Relaxed point defects in Y2PtZn (P21/m)

Each is one defect in a periodic cell, named by the atoms that it adds and removes. Nearby atoms may have rearranged, and its site needn't be the most stable one. Unless it was free, the lattice is the bulk crystal's, which may come from another functional.

One interstitial H atom (HPt8Y16Zn8), relaxed in r2SCAN with the lattice free:
33
Lattice="8.5729 0 -6.9336 -11.5405 -4.4586 -0.1412 -23.0809 0 -0.2823" pbc="T T T"
Y -16.015 -1.313 -6.735
Y -10.279 -1.12 -6.623
Y -4.475 -0.923 -6.593
Y 1.261 -1.116 -6.481
H -14.842 -3.347 -6.446
Zn -18.905 -1.114 -5.838
Zn -13.127 -1.096 -5.724
Zn -7.365 -1.121 -5.697
Zn -1.587 -1.14 -5.582
Pt -23.152 -3.347 -5.281
Pt -17.517 -3.347 -5.187
Pt -11.527 -3.347 -5.178
Pt -5.824 -3.347 -5.182
Y -26.13 -3.347 -4.452
Y -20.313 -3.347 -4.232
Y -14.49 -3.347 -4.204
Y -8.685 -3.347 -4.104
Y -17.339 -1.101 -3.295
Y -11.548 -1.177 -3.217
Y -5.799 -1.134 -3.154
Y -0.007 -1.059 -3.076
Pt -20.224 -1.116 -2.274
Pt -14.46 -1.109 -2.262
Zn -24.46 -3.347 -2.055
Pt -8.684 -1.119 -2.133
Pt -2.919 -1.127 -2.121
Zn -18.698 -3.347 -1.738
Zn -12.919 -3.347 -1.56
Zn -7.133 -3.347 -1.56
Y -27.319 -3.347 -0.953
Y -21.606 -3.347 -0.798
Y -15.764 -3.347 -0.789
Y -10.009 -3.347 -0.684
